Relaxed surfaces of AlMo3Re4 (Im-3m)

Miller indices refer to the conventional cell with roughly a = 6.2 Å. A slab's termination, or an adsorbate's site, needn't be the most stable one. Unless it was free, the lattice is the bulk crystal's, which may come from another functional.

A (110) slab (3 Al, 9 Mo and 12 Re atoms), relaxed in PBEsol with the first 8 atoms held:
24
Lattice="5.3482 0 0 -1.7827 5.0423 0 0 0 25.497" pbc="T T F"
Re 0.891 1.261 11.657
Mo 3.565 1.261 11.657
Mo 0 3.782 11.657
Re 2.674 3.782 11.657
Al 0 0 13.84
Re 2.674 0 13.84
Re -0.891 2.521 13.84
Mo 1.783 2.521 13.84
Mo 3.519 1.293 7.295
Mo 0.046 3.749 7.295
Re 0.859 1.215 7.387
Re 2.706 3.827 7.387
Re 2.674 0 9.421
Re -0.891 2.521 9.421
Mo 0 0 9.464
Al 1.783 2.521 9.508
Re 0.877 1.24 16.009
Re 2.689 3.802 16.009
Mo 3.534 1.283 16.073
Mo 0.031 3.76 16.073
Re 2.674 0 18.091
Re -0.891 2.521 18.091
Mo 0 0 18.198
Al 1.783 2.521 18.336

A (211) slab (5 Al, 15 Mo and 20 Re atoms), relaxed in PBEsol with the first 16 atoms held:
40
Lattice="5.3482 0 0 0 8.7336 0 0 0 25.9252" pbc="T T F"
Mo 0 2.183 11.072
Re 2.674 2.183 11.072
Mo 0 6.55 11.072
Re 2.674 6.55 11.072
Re 0.891 0 12.332
Al 3.565 0 12.332
Re 0.891 4.367 12.332
Mo 3.565 4.367 12.332
Mo 1.783 2.183 13.593
Re 4.457 2.183 13.593
Mo 1.783 6.55 13.593
Re 4.457 6.55 13.593
Mo 0 0 14.853
Re 2.674 0 14.853
Al 0 4.367 14.853
Re 2.674 4.367 14.853
Al 5.159 0 7.329
Mo 5.311 4.367 7.393
Re 2.462 0 7.522
Re 2.761 4.367 7.516
Mo 3.556 2.146 8.46
Re 0.807 2.225 8.532
Re 0.807 6.508 8.532
Mo 3.556 6.588 8.46
Mo 1.798 0 9.82
Re 4.434 4.367 9.833
Re 4.468 0 9.887
Al 1.76 4.367 9.867
Re 0.858 2.154 16.123
Mo 3.563 2.203 16.087
Mo 3.563 6.531 16.087
Re 0.858 6.58 16.123
Re 4.407 0 17.448
Mo 1.842 4.367 17.4
Al 1.747 0 17.498
Re 4.617 4.367 17.516
Re 2.843 2.252 18.414
Re 2.843 6.482 18.414
Mo 0.141 2.143 18.521
Mo 0.141 6.591 18.521

A (321) slab (7 Al, 21 Mo and 28 Re atoms), relaxed in PBEsol with the first 20 atoms held:
56
Lattice="5.3482 0 0 -1.7827 13.3407 0 0 0 26.1334" pbc="T T F"
Al 0 2.859 11.416
Re 2.674 2.859 11.416
Re -0.891 9.529 11.416
Mo 1.783 9.529 11.416
Re 0.891 0.476 12.241
Mo 3.565 0.476 12.241
Mo 0 7.147 12.241
Re 2.674 7.147 12.241
Re 0.891 4.765 13.067
Mo 3.565 4.765 13.067
Al 0 11.435 13.067
Re 2.674 11.435 13.067
Mo 1.783 2.382 13.892
Re 4.457 2.382 13.892
Re 0.891 9.053 13.892
Mo 3.565 9.053 13.892
Mo 0 0 14.717
Re 2.674 0 14.717
Re -0.891 6.67 14.717
Al 1.783 6.67 14.717
Mo 5.162 1.338 7.407
Re 2.481 1.393 7.529
Al 1.74 12.285 7.987
Mo -0.137 5.733 8.246
Re -0.926 12.427 8.244
Re 2.507 5.622 8.328
Re 0.71 3.338 8.818
Mo 3.471 3.342 8.895
Mo 0.005 9.99 8.954
Re 2.663 10.061 9.073
Al 3.625 7.686 9.638
Re 0.95 7.648 9.703
Re 4.42 0.939 9.766
Mo 1.746 0.961 9.799
Mo 1.782 5.213 10.608
Re 4.48 5.275 10.585
Re 0.835 11.909 10.601
Mo 3.513 11.913 10.584
Mo 0.049 4.311 15.544
Re -0.9 10.96 15.458
Mo 1.767 10.961 15.545
Re 2.696 4.309 15.571
Re 0.921 1.916 16.348
Al 3.591 1.897 16.284
Re 2.718 8.548 16.387
Mo 0.009 8.571 16.493
Re 0.827 6.202 17.106
Mo 3.553 6.218 17.155
Re 2.772 12.911 17.224
Mo 0.006 12.798 17.273
Re 1.089 10.525 17.797
Re 4.617 3.749 17.889
Mo 1.861 3.808 17.994
Al 3.746 10.487 17.969
Re 2.599 1.461 18.59
Mo 0.06 1.461 18.756

A (310) slab (6 Al, 18 Mo and 24 Re atoms), relaxed in PBEsol with the first 16 atoms held:
48
Lattice="6.1756 0 0 -3.0878 9.7644 0 0 0 25.3209" pbc="T T F"
Mo 0 1.953 11.196
Al 3.088 1.953 11.196
Re -1.544 6.835 11.196
Re 1.544 6.835 11.196
Re 1.544 0 12.172
Re 4.632 0 12.172
Mo 0 4.882 12.172
Mo 3.088 4.882 12.172
Re 1.544 2.929 13.149
Re 4.632 2.929 13.149
Mo 0 7.812 13.149
Al 3.088 7.812 13.149
Mo 0 0.976 14.125
Mo 3.088 0.976 14.125
Re -1.544 5.859 14.125
Re 1.544 5.859 14.125
Al 3.088 9.728 7.316
Mo 0 9.657 7.427
Re 1.515 4.788 7.581
Re 4.66 4.788 7.581
Mo 0 2.858 8.124
Mo 3.088 2.937 8.134
Re -1.522 7.841 8.313
Re 1.522 7.841 8.313
Re 1.559 1.017 9.213
Re 4.616 1.017 9.213
Mo 3.088 5.895 9.203
Al 0 5.889 9.35
Re 1.566 3.854 10.165
Re 4.609 3.854 10.165
Mo 0 8.79 10.198
Mo 3.088 8.812 10.175
Al 0 3.895 15.095
Mo 3.088 3.918 15.101
Re -1.55 8.804 15.119
Re 1.55 8.804 15.119
Re 1.54 1.913 16.134
Re 4.636 1.913 16.134
Mo 0 6.804 16.051
Mo 3.088 6.823 16.068
Re 1.544 4.843 17.117
Re 4.632 4.843 17.117
Mo 3.088 9.742 17.087
Al 3.088 0.015 17.173
Re -1.533 7.668 17.778
Re 1.533 7.668 17.778
Mo 0 3.022 17.863
Mo 3.088 3.093 17.89
